Relaxed structures from a DFT study of interstitial H in amorphous In-Ga-Sn-Zn oxide (In:Ga:Sn:Zn = 2:1:1:2)

They can include metastable forms and reference structures, such as a clean host or a free molecule. Learned potentials proposed many of the starting structures, and made any amorphous part.

A periodic cell (Ga10HIn20O85Sn10Zn20, charge -1), relaxed in r2SCAN:
146
Lattice="12.0688 0 0 0 12.0688 0 0 0 12.0688" pbc="T T T"
O 3.549 8.934 0.062
In 0.958 11.864 0.304
O 5.476 4.33 0.503
O 4.129 1.872 0.583
O 5.565 11.34 0.647
O 2.312 4.215 0.69
O 0.468 1.836 0.835
O 9.533 1.973 0.775
Ga 0.637 8.046 0.828
O 10.79 11.691 0.831
O 7.508 8.951 0.851
O 0.926 9.844 1.04
O 8.945 4.586 1.291
Zn 5.892 7.843 1.274
In 6.128 2.33 1.366
O 3.981 6.447 1.416
O 2.925 11.606 1.51
O 9.882 9.008 1.825
Zn 1.854 2.787 1.862
O 11.946 6.748 1.913
Sn 3.011 9.609 1.92
Sn 10.884 1.232 2.122
In 10.869 4.983 2.089
Ga 5.114 5.174 2.215
O 6.719 6.197 2.189
In 2.026 5.851 2.269
Zn 11.404 10.404 2.323
O 1.993 7.971 2.47
Ga 8.216 9.38 2.54
Zn 5.636 10.985 2.526
Zn 8.697 3.237 2.65
O 4.951 9.095 2.61
O 0.341 0.016 2.736
O 0.727 4.275 2.904
O 7.543 11.026 2.876
O 7.379 1.926 3.129
O 10.65 2.985 3.14
O 5.328 3.524 3.066
Zn 10.844 7.848 3.126
H 4.354 1.004 3.236
O 2.843 2.027 3.254
O 9.872 6.3 3.628
O 4.782 0.23 3.653
O 9.875 0.343 3.735
O 3.478 5.099 3.721
In 2.09 0.153 3.761
O 2.574 10.206 3.841
Ga 8.053 0.41 3.889
O 7.632 8.357 3.933
Sn 7.815 6.308 3.978
O 11.641 9.351 4.017
Ga 3.712 3.293 4.238
O 8.14 4.281 4.269
Ga 0.182 3.531 4.521
In 1.542 8.576 4.623
Zn 6.547 3.075 4.671
O 0.998 6.545 4.697
In 5.336 8.472 4.694
O 5.956 6.442 4.828
O 0.399 1.755 5.003
Zn 10.683 1.052 5.447
Zn 11.253 6.305 5.351
O 3.466 7.772 5.41
Ga 5.113 0.331 5.529
O 7.098 0.433 5.463
O 4.826 2.405 5.481
O 1.966 3.685 5.544
O 11.02 4.43 5.625
In 2.711 5.751 5.646
O 5.44 10.381 5.56
O 2.775 0.382 5.737
Zn 10.812 9.946 5.7
O 8.442 6.212 6.032
Zn 7.289 10.57 6.061
O 9.256 2.118 6.221
Sn 9.026 4.126 6.186
O 8.982 9.802 6.344
O 11.026 7.907 6.407
O 11.507 11.609 6.362
O 6.885 3.911 6.585
Sn 1.643 1.873 6.679
Zn 8.992 7.892 6.765
O 1.566 9.215 6.752
In 6.176 5.907 6.88
Zn 2.457 10.942 6.939
O 4.142 5.084 7.167
O 4.941 0.602 7.382
O 5.59 7.883 7.389
Zn 8.28 1.064 7.574
In 3.51 8.091 7.551
In 5.174 2.783 7.684
O 1.834 6.637 7.67
O 11.986 2 7.806
O 2.952 2.681 7.994
Sn 0.24 8.142 7.981
O 7.328 11.287 7.974
O 9.511 4.459 8.147
O 1.668 0.168 8.17
O 3.767 10.201 8.274
Sn 11.696 12.015 8.334
O 11.15 9.887 8.485
O 7.133 2.206 8.621
In 2.537 4.748 8.627
O 8.29 8.223 8.591
Zn 11.067 3.455 8.68
In 8.999 10.181 8.703
Sn 5.477 11.253 8.697
O 9.734 0.193 8.77
O 7.063 5.86 8.848
Zn 7.757 4.048 9
O 11.038 6.94 9.037
Zn 9.074 6.558 9.334
Zn 2.924 1.063 9.471
O 0.591 4.533 9.521
In 6.262 7.759 9.467
O 3.912 7.851 9.662
O 1.141 8.807 9.698
O 5.05 3.164 9.871
O 6.065 9.814 10.011
O 4.863 0.413 10.171
In 2.932 9.688 10.229
O 3.428 5.25 10.438
O 11.847 11.712 10.441
O 10.664 2.553 10.484
Zn 11.543 9.709 10.474
In 6.633 1.966 10.675
O 2.34 2.445 10.653
In 12.007 6.254 10.703
O 7.902 0.316 10.94
O 7.984 3.867 10.939
O 9.196 9.912 10.897
O 2.583 11.611 10.976
In 9.945 0.536 11.087
In 0.551 3.204 11.254
O 8.735 6.786 11.295
Sn 3.851 3.558 11.483
Sn 3.718 6.927 11.495
O 5.803 7.033 11.487
In 7.168 10.598 11.614
O 11.239 8.148 11.655
Ga 9.588 3.576 11.813
O 1.636 6.879 11.836
O 11.252 4.687 12.003
Zn 7.298 5.519 12.021
Ga 9.342 8.376 12.016
Ga 4.071 0.115 12.055

A periodic cell (Ga10HIn20O85Sn10Zn20, charge -1), relaxed in HSE06:
146
Lattice="12.0688 0 0 0 12.0688 0 0 0 12.0688" pbc="T T T"
O 3.525 8.924 0.067
In 0.955 11.845 0.309
O 5.472 4.343 0.479
O 4.084 1.879 0.579
O 5.556 11.335 0.625
O 2.336 4.22 0.691
O 0.496 1.822 0.823
O 9.568 1.959 0.759
Ga 0.641 8.035 0.825
O 7.499 8.97 0.839
O 10.822 11.697 0.835
O 0.926 9.831 1.058
In 6.122 2.331 1.335
O 8.974 4.572 1.293
Zn 5.9 7.836 1.272
O 3.98 6.44 1.407
O 2.926 11.582 1.514
Zn 1.905 2.763 1.833
O 9.873 9.02 1.82
O 11.948 6.745 1.912
Sn 2.998 9.593 1.92
Sn 10.908 1.241 2.111
In 10.883 4.985 2.082
Ga 5.12 5.166 2.186
O 6.707 6.199 2.22
In 2.041 5.837 2.271
Zn 11.419 10.413 2.347
O 1.998 7.951 2.471
Ga 8.206 9.386 2.525
Zn 5.627 10.984 2.505
O 4.935 9.095 2.608
Zn 8.714 3.249 2.675
O 0.348 0.031 2.752
O 0.735 4.284 2.901
O 7.538 11.031 2.854
O 5.309 3.521 3.039
O 7.373 1.944 3.107
O 10.668 2.989 3.111
Zn 10.831 7.849 3.106
H 4.356 1 3.271
O 2.838 2.016 3.271
O 9.861 6.303 3.618
O 4.764 0.21 3.667
O 9.871 0.372 3.706
O 3.476 5.098 3.738
In 2.102 0.139 3.761
Ga 8.053 0.423 3.843
O 2.552 10.19 3.83
O 7.635 8.357 3.911
Sn 7.816 6.321 3.994
O 11.638 9.334 4.027
Ga 3.704 3.291 4.244
O 8.123 4.294 4.282
Ga 0.19 3.546 4.517
In 1.539 8.568 4.631
Zn 6.533 3.097 4.653
O 0.999 6.552 4.727
In 5.315 8.472 4.68
O 5.979 6.479 4.867
O 0.376 1.784 5.019
O 7.119 0.408 5.425
Zn 10.67 1.061 5.44
Zn 11.245 6.303 5.357
O 3.464 7.776 5.426
Ga 5.174 0.311 5.517
O 4.838 2.405 5.474
O 1.966 3.687 5.545
O 11.001 4.428 5.601
In 2.708 5.754 5.648
O 5.462 10.357 5.551
O 2.71 0.382 5.745
Zn 10.827 9.935 5.727
O 8.46 6.208 6.03
Zn 7.308 10.566 6.062
O 9.236 2.128 6.219
Sn 9.018 4.13 6.185
O 11.038 7.897 6.433
O 8.991 9.787 6.356
O 11.483 11.62 6.376
O 6.872 3.926 6.606
Sn 1.626 1.875 6.673
Zn 9.004 7.883 6.786
O 1.559 9.21 6.756
In 6.159 5.906 6.903
Zn 2.445 10.944 6.96
O 4.114 5.112 7.168
O 4.953 0.58 7.354
O 5.564 7.86 7.433
Zn 8.302 1.078 7.609
In 3.498 8.081 7.567
In 5.174 2.75 7.687
O 1.829 6.648 7.694
O 11.993 1.99 7.81
O 2.949 2.682 7.969
Sn 0.247 8.141 7.993
O 7.323 11.285 7.976
O 9.512 4.435 8.129
O 1.653 0.165 8.189
O 3.771 10.198 8.285
Sn 11.694 12.013 8.338
O 11.147 9.888 8.48
O 7.122 2.203 8.635
In 2.543 4.742 8.634
O 8.285 8.238 8.6
Zn 11.074 3.452 8.68
In 8.999 10.186 8.7
Sn 5.475 11.25 8.693
O 9.741 0.185 8.772
O 7.069 5.876 8.857
Zn 7.758 4.053 8.99
O 11.049 6.946 9.058
Zn 9.071 6.597 9.369
Zn 2.909 1.066 9.476
O 0.601 4.536 9.524
In 6.252 7.767 9.472
O 3.894 7.864 9.68
O 1.139 8.832 9.69
O 5.043 3.15 9.859
O 6.077 9.82 10.002
O 4.844 0.401 10.149
In 2.925 9.691 10.237
O 3.435 5.254 10.436
O 11.838 11.713 10.439
O 10.679 2.551 10.486
Zn 11.527 9.704 10.466
O 2.338 2.481 10.627
In 6.641 1.965 10.692
In 12.016 6.244 10.706
O 7.923 0.306 10.929
O 8.013 3.878 10.926
O 9.2 9.906 10.891
O 2.575 11.605 10.993
In 9.956 0.537 11.095
In 0.55 3.196 11.249
O 8.734 6.801 11.318
Sn 3.857 3.559 11.468
Sn 3.712 6.927 11.495
O 5.79 7.041 11.48
In 7.167 10.607 11.6
O 11.244 8.142 11.659
Ga 9.598 3.569 11.819
O 1.634 6.881 11.821
O 11.269 4.682 11.997
Zn 7.292 5.512 11.974
Ga 9.35 8.389 12.022
Ga 4.063 0.121 12.058
